Relaxed surfaces of InTaS2 (P-6m2)

Miller indices refer to the conventional cell with roughly a = 3.3 Å, c = 8.7 Å. A slab's termination, or an adsorbate's site, needn't be the most stable one. Unless it was free, the lattice is the bulk crystal's, which may come from another functional.

A (10-12) slab (14 In, 28 S and 14 Ta atoms), relaxed in r2SCAN with the first 26 atoms held:
56
Lattice="6.6204 0 0 0 10.517 0 0 0 31.7229" pbc="T T F"
S 0 9.782 12.257
S 3.31 9.782 12.257
In 1.655 5.829 13.105
In 4.965 5.829 13.105
Ta 1.655 0.049 13.906
Ta 4.965 0.049 13.906
S 0 1.875 13.954
S 3.31 1.875 13.954
S 1.655 8.219 14.66
S 4.965 8.219 14.66
In 0 4.266 15.508
In 3.31 4.266 15.508
Ta 0 9.003 16.309
Ta 3.31 9.003 16.309
S 1.655 0.312 16.357
S 4.965 0.312 16.357
S 0 6.657 17.063
S 3.31 6.657 17.063
In 1.655 2.703 17.912
In 4.965 2.703 17.912
Ta 1.655 7.44 18.713
Ta 4.965 7.44 18.713
S 0 9.266 18.76
S 3.31 9.266 18.76
S 1.655 5.094 19.466
S 4.965 5.094 19.466
S 0 2.16 7.407
S 3.31 3.96 7.807
In 1.64 8.836 8.471
In 4.981 8.836 8.471
Ta 1.468 3.113 9.025
Ta 5.153 3.113 9.025
S 0 5.033 9.139
S 1.686 0.801 9.833
S 4.934 0.801 9.833
In 0 7.251 10.842
In 3.31 7.429 10.92
Ta 0 1.603 11.488
Ta 3.31 1.599 11.504
S 1.681 3.435 11.461
S 4.939 3.435 11.461
In 3.31 1.131 20.101
In 0 1.156 20.131
Ta 3.31 5.896 21.126
Ta 0 5.842 21.169
S 1.619 7.705 21.167
S 5.001 7.705 21.167
S 3.31 3.529 21.773
S 0 3.433 22.125
In 1.655 10.164 22.482
In 4.964 10.164 22.482
Ta 1.842 4.444 23.448
Ta 4.779 4.444 23.448
S 3.31 6.352 23.549
S 0 6.064 23.766
S 3.31 3.377 25.022

A (20-23) slab (16 In, 32 S and 16 Ta atoms), relaxed in r2SCAN with the first 24 atoms held:
64
Lattice="6.6204 0 0 1.6551 19.619 0 0 0 25.2065" pbc="T T F"
S 1.655 1.307 11.277
S 4.965 1.307 11.277
In 3.31 7.925 11.315
In 6.62 7.925 11.315
S 1.655 14.542 11.353
S 4.965 14.542 11.353
Ta 3.31 12.725 11.53
Ta 6.62 12.725 11.53
S 1.655 4.105 12.641
S 4.965 4.105 12.641
S 3.31 10.488 12.565
S 6.62 10.488 12.565
In 1.655 17.106 12.603
In 4.965 17.106 12.603
Ta 3.31 2.287 12.818
Ta 6.62 2.287 12.818
S 3.31 0.05 13.853
S 6.62 0.05 13.853
In 1.655 6.668 13.892
In 4.965 6.668 13.892
S 3.31 13.286 13.93
S 6.62 13.286 13.93
Ta 1.655 11.468 14.106
Ta 4.965 11.468 14.106
S 4.968 4.754 6.105
S 1.652 6.221 6.996
S 3.317 13.88 7.394
In 8.236 19.293 7.656
Ta 3.325 4.696 7.809
Ta 6.612 4.698 7.806
S 6.628 15.349 8.221
In 1.657 8.837 8.518
S 3.286 2.491 8.625
S 6.645 2.48 8.641
In 4.971 9.043 8.826
Ta 1.669 13.877 9.093
Ta 4.967 13.884 9.089
S 1.631 11.679 9.938
S 4.99 11.671 9.941
S 3.338 5.384 10.056
S 6.593 5.374 10.055
Ta 1.662 3.527 10.209
Ta 4.96 3.522 10.207
In 3.346 18.421 10.187
In 6.554 18.365 10.153
In 3.312 15.803 15.045
In 6.601 15.805 15.051
S 1.655 9.227 15.156
S 4.966 9.231 15.185
S 3.31 2.869 15.261
S 6.621 2.873 15.258
Ta 1.654 1.004 15.448
Ta 4.966 1.005 15.448
In 3.299 5.5 16.427
In 6.63 5.5 16.428
S 1.656 12.064 16.545
S 4.966 12.081 16.526
Ta 3.297 10.218 16.749
Ta 6.634 10.218 16.75
S 3.311 0.168 16.997
S 6.62 0.186 17.004
In 4.946 14.693 17.705
S 1.656 9.35 18.289
S 4.966 9.478 18.338

A (11-21) slab (14 In, 28 S and 14 Ta atoms), relaxed in r2SCAN with the first 18 atoms held:
56
Lattice="9.4177 0 0 -3.4905 10.9228 0 0 0 26.2869" pbc="T T F"
In 7.672 2.452 11.517
In 5.927 7.913 11.517
S 0.925 3.305 12.043
S -0.821 8.766 12.043
Ta 2.964 1.95 12.33
Ta 1.218 7.412 12.33
S 3.839 4.236 12.617
S 2.094 9.698 12.617
In 6.509 5.09 13.143
In 4.764 10.551 13.143
S 1.506 0.481 13.67
S -0.239 5.943 13.67
Ta 1.8 4.588 13.957
Ta 0.055 10.049 13.957
S 4.421 1.413 14.244
S 2.676 6.874 14.244
In 7.091 2.266 14.77
In 5.345 7.727 14.77
S 1.977 8.108 6.752
S 4.098 1.392 6.912
Ta 1.136 10.139 7.641
In 6.178 8.007 8.38
In 8.395 2.665 8.553
S 1.511 3.447 8.704
S -0.5 8.968 8.85
Ta 3.509 2.101 9.105
Ta 1.643 7.809 9.132
S 4.382 4.368 9.224
S 2.687 9.992 9.387
In 6.842 5.203 9.946
In 5.378 10.731 10.012
S 0.371 6.106 10.328
S 2.063 0.68 10.405
Ta 2.403 4.693 10.674
Ta 0.606 10.242 10.694
S 3.233 7.039 10.843
S 4.998 1.614 10.942
S 0.342 3.134 15.337
S -1.378 8.574 15.444
Ta 2.401 1.787 15.595
Ta 0.668 7.139 15.607
S 3.296 4.075 15.875
S 1.474 9.469 15.965
In 6.23 4.932 16.343
In 4.09 10.368 16.273
S 0.835 0.373 16.892
S -0.741 5.741 17.071
Ta 1.294 4.393 17.167
Ta -0.549 10.127 17.17
S 4.027 1.379 17.444
S 2.128 6.651 17.579
In 4.68 7.38 17.73
In 6.791 2.141 17.9
Ta 2.007 1.392 18.644
S 1.189 3.481 19.363
S -0.978 10.185 19.55

A (11-23) slab (16 In, 32 S and 16 Ta atoms), relaxed in r2SCAN with the first 22 atoms held:
64
Lattice="10.517 0 0 -3.1256 11.0327 0 0 0 26.4371" pbc="T T F"
S 3.438 0.974 11.098
S 1.875 6.49 11.098
Ta 1.091 1.302 11.776
Ta -0.472 6.819 11.776
In 5.829 1.651 12.497
S 1.875 3.511 12.54
S 8.219 5.308 12.455
In 4.266 7.168 12.497
S 0.312 9.027 12.54
S 6.657 10.825 12.455
Ta -0.472 3.839 13.219
Ta -2.035 9.355 13.219
S 8.219 2.329 13.897
In 4.266 4.188 13.94
S 6.657 7.845 13.897
In 2.703 9.704 13.94
S 1.875 0.531 13.982
S 0.312 6.048 13.982
Ta 10.045 0.86 14.661
Ta 8.482 6.376 14.661
S 6.657 4.865 15.339
S 5.094 10.382 15.339
S 2.151 8.008 6.909
S 3.91 1.187 7.032
Ta 1.017 9.964 7.651
S 0.858 3.158 8.103
S -0.912 8.73 8.121
In 7.302 5.056 8.358
In 5.647 10.575 8.371
Ta 2.591 1.781 8.939
Ta 1.01 7.467 8.969
S 0.796 0.233 9.545
S -0.653 5.736 9.493
S 3.512 3.936 9.603
In 7.413 2.138 9.817
In 5.819 7.596 9.816
S 1.901 9.574 9.776
Ta 1.136 4.198 10.309
Ta -0.5 9.802 10.336
S -0.744 2.771 11.009
S -2.322 8.268 11.027
In 5.625 4.537 11.179
In 4.296 10.158 11.313
In 4.229 1.198 15.132
In 2.927 6.753 15.255
S 0.341 3.064 15.409
S -1.239 8.589 15.429
Ta 8.503 3.408 16.104
Ta 6.928 8.825 16.123
In 2.693 3.768 16.624
In 1.125 9.257 16.615
S 6.582 1.951 16.66
S 5.04 7.357 16.832
S 0.265 0.038 16.942
S -1.232 5.615 16.891
Ta 8.454 0.633 17.467
Ta 6.948 6.003 17.501
In 2.821 0.794 18.077
In 1.266 6.366 18.09
S 9.426 2.717 18.316
S 7.709 8.078 18.333
Ta 7.135 2.752 18.782
S 6.143 4.792 19.402
S 7.2 0.493 19.526
